Relaxed surfaces of Cs3ScNb2O8 (P-3m1)

Miller indices refer to the conventional cell with roughly a = 6.1 Å, c = 8.2 Å. A slab's termination, or an adsorbate's site, needn't be the most stable one. Unless it was free, the lattice is the bulk crystal's, which may come from another functional.

A (0001) slab (12 Cs, 8 Nb, 32 O and 4 Sc atoms), relaxed in r2SCAN with the first 26 atoms held:
56
Lattice="6.1288 0 0 0 10.6154 0 0 0 33.1176" pbc="T T F"
O 0 1.756 13.584
O 1.544 4.43 13.584
O 4.585 4.43 13.584
O 3.064 7.063 13.584
O 1.52 9.738 13.584
O 4.608 9.738 13.584
Nb 0 3.538 14.151
Nb 3.064 8.846 14.151
Cs 3.064 1.769 14.309
Cs 0 7.077 14.309
O 0 3.538 15.949
O 3.064 8.846 15.949
Cs 0 0 16.559
Cs 3.064 5.308 16.559
O 3.064 1.769 17.169
O 0 7.077 17.169
Cs 0 3.538 18.808
Cs 3.064 8.846 18.808
Nb 3.064 1.769 18.967
Nb 0 7.077 18.967
O 1.52 0.878 19.534
O 4.608 0.878 19.534
O 3.064 3.552 19.534
O 1.544 6.185 19.534
O 4.585 6.185 19.534
O 0 8.86 19.534
Cs 0 10.514 8.588
O 3.064 1.513 8.797
O 0 7.385 8.852
Cs 0 3.632 10.25
Cs 3.064 8.707 10.343
Nb 3.064 1.703 10.584
Nb 0 7.115 10.622
O 3.064 3.498 11.134
O 1.504 0.838 11.152
O 4.625 0.838 11.152
O 1.536 6.188 11.167
O 4.592 6.188 11.167
O 0 8.868 11.259
Sc 3.064 5.285 12.33
Sc 0 0.006 12.421
Sc 3.064 5.302 20.696
Sc 0 0.023 20.787
O 3.064 7.055 21.858
O 0 1.809 21.983
O 1.561 4.47 21.966
O 4.568 4.47 21.966
O 1.528 9.735 21.951
O 4.601 9.735 21.951
Nb 0 3.604 22.534
Nb 3.064 8.808 22.495
Cs 0 7.216 22.774
Cs 3.064 1.676 22.867
O 0 3.795 24.32
O 3.064 8.538 24.265
Cs 3.064 5.409 24.53

A (0001) slab (6 Cs, 4 Nb, 16 O and 2 Sc atoms), relaxed in r2SCAN with the first 13 atoms held:
28
Lattice="6.1288 0 0 -3.0644 5.3077 0 0 0 32.5077" pbc="T T F"
O 0 1.756 13.584
O -1.544 4.43 13.584
O 1.544 4.43 13.584
Nb 0 3.538 14.151
Cs 3.064 1.769 14.309
O 0 3.538 15.949
Cs 0 0 16.559
O 3.064 1.769 17.169
Cs 0 3.538 18.808
Nb 3.064 1.769 18.967
O 1.52 0.878 19.534
O 4.608 0.878 19.534
O 3.064 3.552 19.534
Cs 0 0 8.578
O 3.064 1.769 8.78
Nb 3.064 1.769 10.582
Cs 0 3.538 10.685
O 1.51 0.872 11.12
O 4.619 0.872 11.12
O 3.064 3.564 11.12
Sc 0 0 12.479
Sc 0 0 20.86
O 0 1.762 21.923
O -1.539 4.427 21.923
O 1.539 4.427 21.923
Nb 0 3.538 22.507
Cs 3.064 1.769 23.65
O 0 3.538 24.291

A (01-12) slab (12 Cs, 8 Nb, 32 O and 4 Sc atoms), relaxed in r2SCAN with the first 24 atoms held:
56
Lattice="6.1288 0 0 0 13.5175 0 0 0 29.6616" pbc="T T F"
Cs 3.064 2.782 12.516
O 1.544 8.197 12.782
O 4.585 8.197 12.782
Nb 0 9.248 12.888
Cs 0 0 13.188
Sc 3.064 6.759 13.188
Nb 0 4.27 13.487
O 1.544 5.321 13.594
O 4.585 5.321 13.594
Cs 3.064 10.735 13.859
O 0 10.297 14.437
O 3.064 1.012 14.762
O 0 3.156 14.9
O 3.064 7.389 15.224
Cs 0 6.95 15.802
O 1.52 12.365 16.068
O 4.608 12.365 16.068
Nb 3.064 13.416 16.174
Cs 3.064 4.168 16.474
Sc 0 10.927 16.474
Nb 3.064 8.438 16.773
O 1.52 9.489 16.88
O 4.608 9.489 16.88
Cs 0 1.386 17.145
Cs 0 5.859 7.652
O 3.064 6.311 8.289
Cs 0 12.126 9.002
O 3.064 12.274 9.068
O 1.482 4.07 9.449
O 4.646 4.07 9.449
Nb 3.064 5.081 9.623
O 1.453 1.186 9.995
O 4.676 1.186 9.995
Sc 0 2.682 10.066
Nb 3.064 0.189 10.196
Cs 3.064 9.124 10.251
O 3.064 6.059 11.191
O 0 10.344 11.442
O 3.064 13.048 11.881
O 0 3.1 11.996
O 3.064 1.069 17.666
O 0 4.638 17.781
O 3.064 7.341 18.22
O 0 11.627 18.47
Cs 0 8.562 19.411
Nb 0 3.98 19.466
Sc 3.064 1.487 19.596
O 1.611 2.982 19.666
O 4.518 2.982 19.666
Nb 0 12.605 20.038
O 1.582 0.099 20.212
O 4.547 0.099 20.212
O 0 5.411 20.594
Cs 3.064 5.559 20.66
O 0 11.375 21.372
Cs 3.064 11.826 22.009

A (01-11) slab (18 Cs, 12 Nb, 48 O and 6 Sc atoms), relaxed in r2SCAN with the first 34 atoms held:
84
Lattice="10.373 0 0 3.6212 11.7105 0 0 0 29.8267" pbc="T T F"
O 6.92 1.068 12.561
O 8.73 6.923 12.561
Cs 3.621 2.088 12.672
Cs 5.432 7.943 12.672
O 10.696 3.108 12.783
O 12.506 8.963 12.783
Cs 7.247 4.174 12.961
Cs 9.057 10.03 12.961
Nb 7.375 0.927 14.371
Nb 9.185 6.782 14.371
O 4.94 4.888 14.493
O 6.75 10.743 14.493
O 8.744 2.12 14.82
O 9.643 5.025 14.82
O 10.555 7.975 14.82
O 11.453 10.88 14.82
Sc 10.618 3.132 14.913
Sc 12.429 8.987 14.913
O 1.221 1.239 15.007
O 2.119 4.144 15.007
O 3.031 7.094 15.007
O 3.93 9.999 15.007
O 5.924 1.376 15.334
O 7.734 7.231 15.334
Nb 3.489 5.336 15.456
Nb 5.3 11.192 15.456
Cs 3.617 2.089 16.865
Cs 5.427 7.944 16.865
O 10.541 3.156 17.044
O 12.352 9.011 17.044
Cs 7.242 4.176 17.154
Cs 9.053 10.031 17.154
O 3.944 5.196 17.265
O 5.754 11.051 17.265
Cs 3.637 1.986 8.208
O 5.235 4.481 8.279
Cs 5.476 7.436 8.389
O 6.521 10.647 8.37
Cs 3.689 11.621 8.634
O 7.073 2.156 8.654
Nb 6.541 3.835 9.328
O 7.512 5.417 9.889
Nb 7.435 10.327 9.901
O 7.922 8.473 10.007
O 1.242 2.364 10.073
O 3.23 8.721 10.08
O 8.802 11.648 10.146
Sc 6.923 1.054 10.466
Sc 8.98 6.77 10.549
O 11.687 10.949 10.505
O 10.192 5.057 10.553
O 10.734 7.932 10.572
O 8.708 2.297 10.73
O 5.736 3.014 10.781
Nb 10.284 3.23 10.963
Nb 12.083 9.16 10.952
O 6.256 10.571 11.254
Cs 2.021 5.859 12.225
Cs 0.12 0.003 12.386
Cs 8.933 0.405 17.441
Cs 10.653 6.26 17.601
O 6.418 1.548 18.573
Nb 10.964 2.959 18.875
Nb 12.763 8.889 18.863
O 6.938 9.104 19.046
O 3.966 9.822 19.097
O 0.987 1.17 19.322
O 1.94 4.187 19.254
Sc 3.694 5.348 19.278
O 2.482 7.062 19.274
Sc 5.751 11.065 19.36
O 3.872 0.471 19.681
O 9.444 3.398 19.747
O 4.752 3.646 19.82
O 11.432 9.755 19.753
Nb 5.239 1.791 19.925
O 5.162 6.702 19.938
Nb 6.133 8.284 20.499
Cs 8.985 0.498 21.193
O 5.601 9.963 21.173
Cs 7.198 4.682 21.438
O 6.153 1.471 21.457
O 7.439 7.637 21.548
Cs 9.037 10.133 21.619
